Relaxed point defects in K2SrTh2Mo6O24 (P-1)

Each is one defect in a periodic cell, named by the atoms that it adds and removes. Nearby atoms may have rearranged, and its site needn't be the most stable one. Unless it was free, the lattice is the bulk crystal's, which may come from another functional.

Ta in place of one Mo atom (K8Mo23O96Sr4TaTh8, charge +3, atomic moments summing to 1.7 μB), loosely relaxed in r2SCAN:
140
Lattice="-6.9739 -8.2988 0.0009 -9.0168 8.1812 -0.0089 3.5847 3.6772 -15.159" pbc="T T T"
Mo -5.959 1.51 -15.139
Mo -0.903 1.065 -15.016
Mo -6.9 9.699 -14.988
Mo -9.105 0.824 -14.911
O -11.583 4.243 -14.858
O -9.149 5.236 -14.624
O -7.3 0.048 -14.319
O -6.125 2.986 -14.256
O -1.139 5.631 -14.283
O 0.701 0.285 -14.243
O -2.02 -0.504 -14.079
O 1.877 3 -14.133
O -5.531 -2.181 -14.033
O -6.693 6.119 -14.03
O -3.048 7.838 -14.03
O -2.964 -3.117 -13.857
O -4.829 0.655 -13.93
O -9.233 2.18 -13.865
O -1.35 2.307 -13.913
O -3.923 5.372 -13.895
O -5.686 8.915 -13.924
Sr -7.83 4.065 -12.746
Sr 0.17 4.139 -12.682
Th -4.064 -0.984 -12.574
K -3.898 3.059 -12.632
Th -4.979 7.102 -12.627
K -11.987 2.919 -12.367
O -4.939 -2.859 -11.31
O -2.233 -1.977 -11.289
O -11.069 0.63 -11.278
O -3.108 0.769 -11.293
O -5.967 5.349 -11.334
O -6.325 2.288 -11.166
O 1.633 2.341 -11.156
O -9.421 2.834 -11.153
O -3.237 6.223 -11.179
O -5.696 -0.397 -11.074
O -1.413 2.922 -11.135
O -8.578 5.774 -11.097
O -6.707 7.838 -11.103
O -7.537 -2.478 -11.028
O -8.339 0.206 -11.023
O -0.373 0.275 -11.041
Mo -9.71 1.321 -10.37
Mo -1.722 1.41 -10.364
Mo -6.582 0.967 -10.102
Mo -9.976 6.401 -10.096
Mo -7.6 9.166 -10.134
Mo -8.926 -1.854 -10.005
Mo -6.843 6.01 -9.852
Mo -5.816 -2.24 -9.813
O -7.133 -1.062 -9.066
O -8.181 7.172 -9.12
O -6.206 -3.746 -8.968
O -9.781 -0.463 -9.001
O -1.82 -0.416 -9.044
O -8.011 1.685 -9.038
O -0.028 1.716 -9.032
O -7.255 4.512 -9.003
O -10.144 5.057 -8.958
O -4.435 -1.615 -8.889
O -2.103 5.108 -8.864
O -5.472 6.628 -8.916
O -5.35 1.127 -8.828
O -10.604 2.021 -8.849
O -2.602 2.083 -8.837
O -6.385 9.353 -8.84
K -3.59 -4.405 -8.476
K -4.605 3.849 -8.533
Th -11.529 0.152 -7.554
Th -3.534 0.194 -7.551
Th -8.897 3.372 -7.63
Th -0.869 3.381 -7.596
K -8.838 7.927 -6.685
K -7.794 -0.281 -6.625
O -9.798 1.487 -6.351
O -7.07 2.459 -6.36
O -6.041 -5.864 -6.257
O -6.958 -3.101 -6.264
O -10.284 -1.567 -6.298
O -2.307 -1.523 -6.281
O -1.827 1.514 -6.345
O -7.984 5.184 -6.278
O -5.167 -0.98 -6.178
O -10.616 3.952 -6.164
O -2.632 4.001 -6.175
O -6.192 7.29 -6.202
O -4.253 -3.655 -6.059
O -12.397 1.802 -6.105
O -4.419 1.874 -6.14
O -5.276 4.621 -6.096
Mo -5.58 -2.482 -5.332
Mo -6.602 5.793 -5.346
Mo -3.473 5.394 -5.156
Mo -2.456 -2.846 -5.116
Mo -5.857 2.628 -5.067
Mo -4.802 -5.656 -4.992
Mo -10.66 2.166 -4.806
Mo -2.716 2.216 -4.82
O -5.685 -4.29 -4.066
O -3.841 -2.217 -4.107
O -10.938 0.63 -4.058
O -3.008 0.694 -4.052
O -12.025 3.283 -4.129
O -4.071 3.342 -4.15
O -6.728 3.978 -4.099
O -4.857 6.035 -4.136
O -9.159 -2.711 -3.987
O -6.111 1.285 -4.022
O -10.173 5.56 -3.974
O -6.456 -1.828 -3.852
O -14.012 1.221 -3.883
O -9.307 2.838 -3.878
O -1.341 2.876 -3.919
O -7.452 6.463 -3.854
Sr -4.65 -0.446 -2.563
K -8.444 0.532 -2.578
K -0.61 0.534 -2.596
Th -7.405 -3.634 -2.541
Sr -12.483 -0.582 -2.515
Th -8.408 4.689 -2.522
O -6.591 -5.516 -1.424
O -10.878 1.348 -1.402
O -8.429 -1.793 -1.305
O -3.119 1.383 -1.297
O -9.495 6.465 -1.251
O -7.529 2.972 -1.236
O -9.313 -4.261 -1.149
O -5.744 -2.595 -1.144
O -10.309 4.029 -1.123
O -6.791 5.828 -1.146
O -3.934 -4.69 -1.034
O -6.218 0.641 -0.958
O -11.207 -2.02 -0.903
O -3.235 -1.767 -0.908
O -5.046 3.561 -0.868
Mo -11.24 2.665 -0.367
Mo -3.258 2.747 -0.258
Ta -5.294 -5.656 -0.089
Mo -6.399 2.111 -0.07

Ta in place of one Mo atom (K8Mo23O96Sr4TaTh8, atomic moments summing to 0.8 μB), loosely relaxed in r2SCAN:
140
Lattice="-6.9739 -8.2988 0.0009 -9.0168 8.1812 -0.0089 3.5847 3.6772 -15.159" pbc="T T T"
Mo -5.964 1.496 -15.128
Mo -6.973 9.762 -15.098
Mo -9.014 0.732 -14.851
Mo -0.99 0.856 -14.881
O -9.192 5.218 -14.323
O -7.298 0.156 -14.246
O -6.084 2.97 -14.223
O 1.893 3.064 -14.218
O -1.269 5.529 -14.238
O -8.301 8.448 -14.238
O -5.773 -2.095 -13.962
O -1.982 -0.469 -14.043
O -4.747 0.63 -14.015
O -6.808 6.154 -13.958
O -3.079 7.79 -14.017
O -5.768 8.909 -13.984
O -9.248 2.136 -13.882
O -1.294 2.258 -13.924
O -4.024 5.345 -13.882
O -3.083 -2.827 -13.8
K -11.726 2.975 -12.821
Th -4.051 -1.109 -12.703
K -3.801 2.98 -12.747
Sr -7.75 4.013 -12.7
Sr 0.187 4.146 -12.733
Th -5.059 7.139 -12.722
O -4.972 -2.886 -11.281
O -11.087 0.688 -11.309
O -3.09 0.743 -11.288
O -5.961 5.358 -11.308
O -2.242 -1.971 -11.173
O -6.316 2.278 -11.164
O 1.668 2.341 -11.18
O -1.414 2.908 -11.153
O -3.266 6.269 -11.198
O -5.711 -0.408 -11.054
O -9.41 2.855 -11.141
O -8.577 5.757 -11.059
O -6.713 7.836 -11.081
O -7.563 -2.48 -11.032
O -8.362 0.214 -11.023
O -0.362 0.266 -11.024
Mo -9.735 1.337 -10.379
Mo -1.73 1.397 -10.373
Mo -6.577 0.944 -10.11
Mo -7.592 9.188 -10.139
Mo -8.955 -1.841 -10.035
Mo -9.959 6.399 -10.047
Mo -5.826 -2.227 -9.813
Mo -6.83 6.016 -9.84
O -7.161 -1.058 -9.067
O -8.159 7.182 -9.09
O -6.234 -3.729 -8.956
O -9.806 -0.444 -9.009
O -1.796 -0.389 -8.997
O -8.014 1.685 -9.033
O -0.011 1.746 -9.039
O -7.244 4.514 -8.985
O -4.446 -1.613 -8.876
O -10.124 5.063 -8.889
O -2.147 5.119 -8.885
O -5.458 6.628 -8.893
O -5.359 1.122 -8.814
O -10.61 2.035 -8.842
O -2.607 2.093 -8.838
O -6.375 9.371 -8.84
K -3.595 -4.392 -8.524
K -4.619 3.837 -8.526
Th -11.533 0.16 -7.551
Th -8.884 3.36 -7.622
Th -0.886 3.407 -7.613
Th -3.529 0.2 -7.55
K -8.822 7.958 -6.67
K -7.795 -0.276 -6.637
O -6.041 -5.811 -6.328
O -6.955 -3.069 -6.272
O -10.279 -1.551 -6.292
O -2.28 -1.498 -6.271
O -9.803 1.475 -6.335
O -1.818 1.52 -6.333
O -7.058 2.443 -6.345
O -7.974 5.177 -6.279
O -5.165 -0.952 -6.188
O -10.612 3.954 -6.167
O -2.63 4.01 -6.178
O -6.196 7.296 -6.202
O -4.245 -3.621 -6.082
O -12.398 1.82 -6.131
O -4.407 1.871 -6.128
O -5.271 4.624 -6.095
Mo -5.578 -2.453 -5.33
Mo -6.599 5.799 -5.338
Mo -2.443 -2.837 -5.117
Mo -3.474 5.405 -5.146
Mo -4.819 -5.624 -5.034
Mo -5.843 2.618 -5.047
Mo -10.677 2.168 -4.794
Mo -2.697 2.218 -4.799
O -5.69 -4.272 -4.094
O -3.834 -2.199 -4.118
O -12.046 3.292 -4.14
O -4.06 3.348 -4.146
O -6.713 3.97 -4.1
O -4.859 6.045 -4.135
O -9.157 -2.708 -3.991
O -10.987 0.649 -4.028
O -2.997 0.708 -4.009
O -14.079 1.224 -3.988
O -6.097 1.281 -3.997
O -10.169 5.535 -3.975
O -6.439 -1.794 -3.861
O -9.316 2.824 -3.881
O -1.329 2.887 -3.911
O -7.456 6.456 -3.864
Th -7.374 -3.605 -2.464
K -8.53 0.539 -2.525
K -0.536 0.587 -2.513
Th -8.347 4.662 -2.45
Sr -12.57 -0.574 -2.4
Sr -4.596 -0.517 -2.431
O -6.698 -5.408 -1.35
O -8.438 -1.801 -1.324
O -11.031 1.317 -1.293
O -9.456 6.452 -1.305
O -9.367 -4.269 -1.16
O -5.659 -2.602 -1.179
O -3.144 1.351 -1.23
O -7.634 2.885 -1.221
O -10.306 3.973 -1.159
O -6.686 5.654 -1.173
O -11.173 -2.01 -0.925
O -3.181 -1.938 -0.929
O -6.32 0.541 -0.946
O -13.019 3.339 -0.897
O -5.119 3.368 -0.913
O -14.156 0.48 -0.82
Mo -11.325 2.73 -0.356
Mo -3.398 2.786 -0.301
Mo -6.457 2.026 -0.059
Ta -5.493 -6.039 -0.019

Ta in place of one Mo atom (K8Mo23O96Sr4TaTh8, charge +2, atomic moments summing to 0.9 μB), loosely relaxed in r2SCAN:
140
Lattice="-6.9739 -8.2988 0.0009 -9.0168 8.1812 -0.0089 3.5847 3.6772 -15.159" pbc="T T T"
Mo -5.958 1.547 -15.137
Mo -0.893 1.06 -15.017
Mo -6.889 9.701 -14.987
Mo -9.006 0.77 -14.862
O -11.62 4.259 -14.867
O -9.16 5.231 -14.631
O -7.281 0.199 -14.259
O -6.09 3.029 -14.252
O -8.309 8.461 -14.252
O -1.197 5.588 -14.244
O -2.006 -0.499 -14.086
O 1.883 3.001 -14.13
O -5.653 -2.088 -13.996
O -4.755 0.7 -13.96
O -6.706 6.122 -14.027
O -3.043 7.816 -14.025
O -3.006 -3.093 -13.871
O -9.273 2.179 -13.912
O -1.331 2.307 -13.919
O -3.939 5.358 -13.874
O -5.691 8.912 -13.912
Sr -7.836 4.046 -12.77
K -3.866 3.044 -12.657
Sr 0.169 4.177 -12.714
Th -4.134 -0.976 -12.636
Th -4.959 7.083 -12.648
K -11.966 2.915 -12.394
O -4.944 -2.863 -11.3
O -2.243 -1.972 -11.306
O -11.07 0.625 -11.274
O -3.109 0.764 -11.301
O -5.971 5.343 -11.336
O -6.324 2.286 -11.155
O 1.643 2.335 -11.163
O -9.421 2.826 -11.162
O -3.237 6.224 -11.161
O -5.703 -0.399 -11.059
O -1.408 2.914 -11.146
O -8.584 5.765 -11.112
O -6.707 7.832 -11.107
O -7.539 -2.482 -11.012
O -8.343 0.201 -11.01
O -0.373 0.269 -11.048
Mo -9.714 1.318 -10.369
Mo -1.729 1.404 -10.376
Mo -6.584 0.965 -10.091
Mo -9.988 6.395 -10.122
Mo -7.6 9.16 -10.144
Mo -8.924 -1.854 -9.989
Mo -6.845 6.007 -9.859
Mo -5.814 -2.242 -9.809
O -7.136 -1.063 -9.054
O -1.824 -0.421 -9.052
O -8.185 7.164 -9.13
O -6.204 -3.749 -8.961
O -9.784 -0.46 -8.989
O -8.017 1.687 -9.033
O -0.026 1.713 -9.037
O -7.262 4.508 -9.008
O -10.156 5.051 -8.977
O -4.437 -1.62 -8.876
O -10.609 2.026 -8.851
O -2.104 5.106 -8.85
O -5.475 6.625 -8.918
O -5.353 1.123 -8.815
O -2.601 2.078 -8.841
O -6.388 9.347 -8.842
K -3.594 -4.407 -8.465
K -4.607 3.844 -8.547
Th -11.535 0.158 -7.551
Th -3.524 0.186 -7.55
Th -8.904 3.38 -7.631
Th -0.862 3.374 -7.6
K -8.83 7.93 -6.696
K -7.791 -0.277 -6.614
O -9.798 1.49 -6.35
O -7.066 2.462 -6.371
O -6.038 -5.86 -6.256
O -6.951 -3.099 -6.263
O -10.283 -1.565 -6.309
O -2.291 -1.516 -6.256
O -1.819 1.509 -6.343
O -7.982 5.187 -6.286
O -5.158 -0.978 -6.174
O -10.61 3.959 -6.155
O -2.626 3.998 -6.184
O -6.193 7.292 -6.207
O -12.398 1.807 -6.104
O -4.412 1.871 -6.145
O -5.273 4.622 -6.107
O -4.247 -3.649 -6.049
Mo -5.575 -2.48 -5.326
Mo -6.602 5.795 -5.347
Mo -3.473 5.394 -5.168
Mo -2.442 -2.843 -5.088
Mo -5.852 2.628 -5.077
Mo -4.801 -5.649 -4.983
Mo -10.654 2.168 -4.798
Mo -2.711 2.219 -4.823
O -4.066 3.346 -4.162
O -5.685 -4.285 -4.062
O -3.835 -2.211 -4.092
O -10.946 0.633 -4.054
O -12.022 3.287 -4.122
O -6.72 3.977 -4.111
O -4.855 6.039 -4.148
O -9.159 -2.71 -4.001
O -3.007 0.702 -4.043
O -6.11 1.285 -4.033
O -6.453 -1.82 -3.851
O -14.015 1.227 -3.878
O -9.303 2.834 -3.873
O -1.34 2.88 -3.919
O -10.163 5.55 -3.948
O -7.446 6.465 -3.861
K -8.459 0.534 -2.57
Th -7.422 -3.614 -2.521
Sr -12.489 -0.61 -2.487
Sr -4.648 -0.431 -2.545
K -0.653 0.551 -2.537
Th -8.336 4.677 -2.463
O -6.588 -5.503 -1.429
O -10.885 1.364 -1.407
O -8.414 -1.787 -1.32
O -3.11 1.387 -1.257
O -9.318 -4.245 -1.152
O -5.726 -2.589 -1.152
O -7.607 2.916 -1.207
O -6.68 5.717 -1.186
O -9.45 6.468 -1.226
O -10.308 4.044 -1.115
O -3.934 -4.687 -1.037
O -6.258 0.587 -0.954
O -11.157 -1.969 -0.941
O -3.214 -1.776 -0.911
O -5.075 3.405 -0.936
Mo -11.24 2.68 -0.369
Mo -3.369 2.805 -0.311
Ta -5.294 -5.654 -0.089
Mo -6.408 2.069 -0.072

P in place of one Mo atom (K8Mo23O96PSr4Th8, charge -1), loosely relaxed in r2SCAN:
140
Lattice="-6.9739 -8.2988 0.0009 -9.0168 8.1812 -0.0089 3.5847 3.6772 -15.159" pbc="T T T"
Mo -5.957 1.53 -15.156
Mo -7.003 9.782 -15.123
Mo -9.014 0.78 -14.869
Mo -1.041 0.864 -14.868
O -7.293 0.195 -14.272
O -6.092 3.018 -14.271
O 0.675 0.266 -14.25
O 1.904 3.083 -14.22
O -9.237 5.531 -14.242
O -1.237 5.564 -14.248
O -5.714 -2.08 -14.014
O -2.044 -0.388 -14.013
O -4.767 0.682 -14.002
O -6.743 6.167 -14.006
O -3.06 7.843 -14.013
O -5.805 8.917 -13.984
O -9.26 2.214 -13.936
O -1.315 2.279 -13.915
O -3.976 5.368 -13.858
O -2.939 -2.877 -13.839
Sr -7.811 4.105 -12.763
Sr 0.167 4.145 -12.752
Th -4.039 -1.073 -12.739
K -3.849 3.005 -12.693
Th -5.062 7.162 -12.728
K -11.869 2.968 -12.647
O -4.954 -2.88 -11.363
O -11.077 0.683 -11.301
O -3.097 0.743 -11.27
O -5.982 5.371 -11.331
O -2.249 -1.953 -11.192
O -6.293 2.28 -11.162
O 1.635 2.341 -11.191
O -9.398 2.853 -11.168
O -3.262 6.267 -11.191
O -7.558 -2.485 -11.062
O -5.691 -0.406 -11.09
O -1.434 2.912 -11.125
O -6.73 7.848 -11.086
O -8.35 0.214 -11.035
O -0.381 0.266 -10.981
O -8.585 5.772 -11.048
Mo -9.715 1.343 -10.383
Mo -1.76 1.414 -10.32
Mo -6.563 0.938 -10.12
Mo -7.617 9.193 -10.137
Mo -8.94 -1.846 -10.038
Mo -9.98 6.415 -10.044
Mo -5.804 -2.25 -9.872
Mo -6.84 6.017 -9.844
O -7.129 -1.077 -9.104
O -8.006 1.685 -9.051
O -8.161 7.177 -9.073
O -6.195 -3.766 -9.038
O -9.784 -0.447 -9.013
O -1.815 -0.405 -8.963
O -0.02 1.753 -9.012
O -7.239 4.512 -8.993
O -4.422 -1.653 -8.925
O -10.607 2.045 -8.857
O -10.143 5.063 -8.903
O -2.117 5.112 -8.889
O -5.457 6.633 -8.915
O -5.353 1.087 -8.816
O -2.616 2.077 -8.798
O -6.387 9.382 -8.849
K -4.606 3.817 -8.515
K -3.62 -4.367 -8.223
Th -11.546 0.164 -7.561
Th -8.903 3.376 -7.613
Th -0.817 3.446 -7.56
Th -3.575 0.107 -7.474
K -7.785 -0.311 -6.669
K -8.829 7.938 -6.619
O -6.885 -2.994 -6.383
O -9.758 1.435 -6.354
O -6.018 -5.779 -6.269
O -10.283 -1.573 -6.307
O -1.801 1.513 -6.306
O -7.048 2.438 -6.348
O -7.955 5.167 -6.293
O -2.364 -1.546 -6.216
O -5.229 -1.065 -6.23
O -12.354 1.805 -6.162
O -10.613 3.896 -6.188
O -2.603 3.997 -6.164
O -6.176 7.266 -6.219
O -4.404 1.842 -6.114
O -5.254 4.603 -6.096
O -4.495 -3.419 -5.795
P -5.675 -2.412 -5.617
Mo -6.58 5.774 -5.348
Mo -3.449 5.402 -5.142
Mo -2.425 -2.841 -4.968
Mo -5.845 2.598 -5.04
Mo -4.819 -5.715 -4.919
Mo -10.656 2.154 -4.859
Mo -2.688 2.213 -4.798
O -6.14 -2.13 -4.157
O -12.055 3.301 -4.184
O -4.064 3.347 -4.155
O -10.994 0.652 -4.054
O -13.988 0.949 -4.121
O -6.71 3.95 -4.095
O -9.924 5.473 -4.106
O -4.832 6.031 -4.133
O -9.114 -2.677 -4.009
O -3.006 0.707 -4.006
O -6.121 1.255 -3.996
O -9.33 2.806 -3.88
O -1.35 2.898 -3.864
O -7.412 6.426 -3.866
O -5.669 -4.731 -3.726
O -3.427 -2.18 -3.745
Th -7.302 -3.563 -2.521
Sr -12.597 -0.575 -2.453
Sr -4.659 -0.514 -2.497
Th -8.366 4.665 -2.457
K -8.687 0.635 -2.357
K -0.596 0.655 -2.446
O -8.42 -1.78 -1.351
O -11.162 1.341 -1.259
O -3.149 1.386 -1.268
O -9.472 6.465 -1.324
O -9.343 -4.243 -1.188
O -5.686 -2.536 -1.195
O -7.645 2.92 -1.178
O -10.39 4.01 -1.17
O -6.688 5.682 -1.184
O -6.673 -5.286 -1.118
O -11.164 -1.982 -0.956
O -14.306 0.561 -0.978
O -4.106 -4.82 -0.919
O -3.203 -1.872 -0.897
O -6.323 0.577 -0.95
O -5.111 3.398 -0.927
Mo -11.406 2.77 -0.315
Mo -3.38 2.822 -0.336
Mo -5.433 -6.156 -0.05
Mo -6.434 2.056 -0.051

P in place of one Mo atom (K8Mo23O96PSr4Th8, charge +1), loosely relaxed in r2SCAN:
140
Lattice="-6.9739 -8.2988 0.0009 -9.0168 8.1812 -0.0089 3.5847 3.6772 -15.159" pbc="T T T"
Mo -5.966 1.516 -15.113
Mo -7.026 9.735 -15.132
P -10.771 5.221 -15.048
Mo -9.003 0.746 -14.873
Mo -1.098 0.894 -14.835
O -7.267 0.159 -14.277
O -9.443 5.463 -14.326
O -8.387 8.341 -14.327
O -6.107 3.009 -14.246
O 1.901 3.029 -14.223
O -1.244 5.557 -14.23
O -2.942 -2.791 -14.117
O -5.732 -2.117 -13.953
O -4.769 0.672 -13.979
O -1.206 2.392 -13.974
O -6.835 6.072 -14.005
O -3.045 7.809 -14.013
O -5.862 8.818 -13.983
O -9.241 2.166 -13.919
O -4.011 5.36 -13.877
O -2.084 -0.18 -13.844
K -11.825 2.948 -12.779
Th -4.019 -1.102 -12.75
K -3.819 2.998 -12.709
Sr -7.822 4.029 -12.726
Sr 0.193 4.143 -12.729
Th -5.033 7.151 -12.711
O -4.924 -2.879 -11.298
O -11.09 0.676 -11.307
O -3.106 0.73 -11.265
O -5.976 5.361 -11.335
O -2.235 -1.992 -11.227
O -6.339 2.276 -11.187
O 1.682 2.338 -11.173
O -9.432 2.849 -11.156
O -1.427 2.899 -11.152
O -3.254 6.265 -11.197
O -5.688 -0.406 -11.081
O -8.579 5.756 -11.076
O -6.714 7.832 -11.089
O -7.546 -2.482 -11.039
O -8.365 0.21 -11.033
O -0.363 0.267 -11.031
Mo -9.73 1.332 -10.379
Mo -1.735 1.386 -10.374
Mo -6.566 0.938 -10.129
Mo -9.968 6.389 -10.068
Mo -7.593 9.182 -10.135
Mo -8.935 -1.843 -10.04
Mo -6.837 6.009 -9.851
Mo -5.801 -2.219 -9.835
O -7.141 -1.045 -9.089
O -8.169 7.17 -9.103
O -6.221 -3.716 -8.972
O -9.8 -0.453 -9.007
O -1.8 -0.409 -9.012
O -8.013 1.684 -9.046
O -0.008 1.737 -9.037
O -7.253 4.506 -8.999
O -4.439 -1.603 -8.875
O -10.127 5.048 -8.918
O -2.127 5.12 -8.884
O -5.464 6.619 -8.902
O -5.35 1.127 -8.833
O -10.606 2.025 -8.84
O -2.597 2.084 -8.821
O -6.376 9.352 -8.834
K -3.597 -4.404 -8.518
K -4.614 3.84 -8.524
Th -11.528 0.147 -7.552
Th -8.887 3.342 -7.624
Th -0.885 3.404 -7.619
Th -3.516 0.215 -7.543
K -7.799 -0.28 -6.653
K -8.809 7.955 -6.67
O -6.037 -5.796 -6.312
O -6.949 -3.062 -6.266
O -10.275 -1.571 -6.265
O -2.285 -1.502 -6.265
O -9.819 1.462 -6.317
O -1.789 1.534 -6.297
O -7.051 2.437 -6.335
O -7.959 5.165 -6.286
O -5.169 -0.947 -6.178
O -10.617 3.954 -6.16
O -6.178 7.277 -6.188
O -4.261 -3.622 -6.08
O -12.412 1.804 -6.103
O -4.388 1.874 -6.112
O -2.592 4.005 -6.13
O -5.244 4.618 -6.075
Mo -5.566 -2.455 -5.337
Mo -6.593 5.778 -5.332
Mo -2.441 -2.839 -5.108
Mo -3.47 5.4 -5.107
Mo -4.824 -5.629 -5.012
Mo -5.824 2.606 -5.047
Mo -10.692 2.156 -4.783
Mo -2.654 2.233 -4.759
O -5.707 -4.27 -4.058
O -3.84 -2.2 -4.113
O -12.061 3.299 -4.139
O -4.033 3.351 -4.124
O -6.7 3.969 -4.097
O -4.845 6.048 -4.105
O -9.127 -2.713 -3.955
O -11.009 0.661 -3.977
O -2.985 0.718 -3.996
O -14.109 1.222 -3.965
O -6.083 1.28 -3.987
O -10.169 5.542 -3.966
O -9.328 2.824 -3.874
O -7.465 6.436 -3.861
O -6.457 -1.796 -3.846
O -1.298 2.866 -3.799
Th -7.376 -3.49 -2.495
Th -8.344 4.63 -2.459
Sr -12.675 -0.57 -2.376
Sr -4.603 -0.498 -2.423
K -0.559 0.539 -2.429
K -8.599 0.591 -2.434
O -8.458 -1.793 -1.344
O -9.457 6.378 -1.297
O -3.12 1.344 -1.209
O -11.364 1.365 -1.245
O -7.623 2.914 -1.192
O -10.425 3.912 -1.199
O -6.676 5.638 -1.183
O -9.183 -4.35 -1.134
O -5.777 -2.538 -1.138
O -5.42 -5.444 -1.044
O -4.207 -4.622 -1.03
O -11.162 -2.006 -0.942
O -3.176 -1.924 -0.948
O -6.312 0.573 -0.939
O -5.06 3.373 -0.928
O -14.411 0.288 -0.694
Mo -11.428 2.781 -0.266
Mo -3.361 2.79 -0.298
Mo -6.43 2.047 -0.038

P in place of one Mo atom (K8Mo23O96PSr4Th8, charge +3), loosely relaxed in r2SCAN:
140
Lattice="-6.9739 -8.2988 0.0009 -9.0168 8.1812 -0.0089 3.5847 3.6772 -15.159" pbc="T T T"
Mo -0.974 0.931 -15.082
Mo -5.947 1.498 -15.123
Mo -6.933 9.658 -15.008
Mo -8.99 0.758 -14.869
P -1.765 -2.203 -14.437
O -8.32 8.251 -14.413
O -7.259 0.16 -14.267
O -9.354 5.524 -14.28
O -6.098 2.979 -14.244
O 1.834 2.953 -14.16
O -1.213 5.532 -14.243
O -1.929 -0.702 -14.135
O -5.7 -2.147 -13.974
O -4.72 0.651 -13.996
O -6.712 6.031 -13.974
O -3.031 7.813 -14.022
O -1.376 2.089 -13.888
O -9.237 2.188 -13.936
O -3.964 5.352 -13.87
O -5.765 8.86 -13.922
O -2.83 -2.933 -13.691
K -3.873 3.011 -12.653
Sr -7.794 3.985 -12.672
Sr 0.145 4.142 -12.684
Th -4.177 -1.073 -12.61
Th -4.939 7.076 -12.6
K -11.952 2.953 -12.486
O -4.974 -2.892 -11.273
O -11.089 0.639 -11.278
O -3.12 0.72 -11.299
O -5.97 5.336 -11.314
O -2.275 -1.946 -11.19
O 1.63 2.316 -11.211
O -9.436 2.83 -11.152
O -1.447 2.89 -11.157
O -3.25 6.221 -11.156
O -6.326 2.279 -11.14
O -8.602 5.745 -11.078
O -6.723 7.816 -11.113
O -7.562 -2.49 -10.997
O -5.729 -0.417 -11.032
O -8.359 0.203 -11.004
O -0.389 0.248 -11.046
Mo -9.727 1.32 -10.363
Mo -1.752 1.377 -10.379
Mo -7.613 9.163 -10.161
Mo -6.595 0.959 -10.072
Mo -9.983 6.392 -10.064
Mo -8.938 -1.852 -9.98
Mo -5.832 -2.238 -9.782
Mo -6.855 6.007 -9.842
O -0.031 1.727 -9.065
O -8.18 7.178 -9.113
O -7.16 -1.067 -9.034
O -9.803 -0.452 -8.992
O -1.809 -0.4 -9
O -8.028 1.687 -9.024
O -7.275 4.511 -8.988
O -6.226 -3.746 -8.944
O -4.45 -1.624 -8.857
O -10.152 5.056 -8.906
O -5.48 6.625 -8.909
O -6.393 9.362 -8.87
O -5.367 1.113 -8.797
O -10.616 2.029 -8.841
O -2.619 2.072 -8.84
O -2.14 5.114 -8.838
K -4.632 3.835 -8.561
K -3.605 -4.401 -8.497
Th -11.561 0.167 -7.569
Th -8.924 3.374 -7.612
Th -0.895 3.376 -7.631
Th -3.52 0.186 -7.538
K -8.835 7.95 -6.677
K -7.82 -0.275 -6.594
O -6.039 -5.812 -6.367
O -7.073 2.453 -6.359
O -6.978 -3.063 -6.281
O -10.311 -1.567 -6.328
O -9.835 1.482 -6.319
O -1.82 1.53 -6.321
O -7.988 5.18 -6.278
O -2.293 -1.501 -6.213
O -5.175 -0.952 -6.163
O -2.629 3.999 -6.152
O -6.207 7.288 -6.209
O -4.268 -3.612 -6.083
O -12.419 1.812 -6.12
O -4.413 1.875 -6.129
O -10.627 3.964 -6.124
O -5.267 4.622 -6.104
Mo -5.586 -2.477 -5.36
Mo -6.614 5.797 -5.346
Mo -3.509 5.402 -5.19
Mo -2.452 -2.837 -5.062
Mo -5.851 2.609 -5.079
Mo -4.849 -5.651 -5.049
Mo -10.698 2.169 -4.78
Mo -2.705 2.225 -4.793
O -5.754 -4.29 -4.122
O -3.867 -2.228 -4.077
O -12.092 3.279 -4.133
O -4.065 3.337 -4.14
O -6.714 3.978 -4.116
O -4.866 6.049 -4.149
O -9.178 -2.672 -4.014
O -11.001 0.66 -3.987
O -3.008 0.699 -4.037
O -14.155 1.185 -4.024
O -6.128 1.283 -4.02
O -6.481 -1.81 -3.852
O -9.339 2.834 -3.863
O -10.185 5.541 -3.909
O -7.461 6.459 -3.859
O -1.331 2.852 -3.843
Th -7.506 -3.514 -2.637
Sr -4.672 -0.414 -2.564
Sr -12.552 -0.614 -2.463
K -0.627 0.529 -2.488
K -8.541 0.562 -2.506
Th -8.293 4.637 -2.496
O -4.864 -5.438 -1.828
O -8.452 -1.803 -1.357
O -3.967 -4.62 -1.166
O -9.211 -4.348 -1.151
O -5.835 -2.692 -1.151
O -11.273 1.296 -1.199
O -3.114 1.328 -1.24
O -7.577 2.893 -1.22
O -10.246 3.876 -1.159
O -6.686 5.697 -1.179
O -9.499 6.406 -1.233
O -11.149 -2.03 -0.955
O -3.288 -1.848 -0.901
O -6.288 0.54 -0.931
O -5.05 3.364 -0.931
O -5.83 -6.131 -0.803
Mo -11.248 2.733 -0.255
Mo -3.357 2.763 -0.312
Mo -6.41 2.032 -0.057
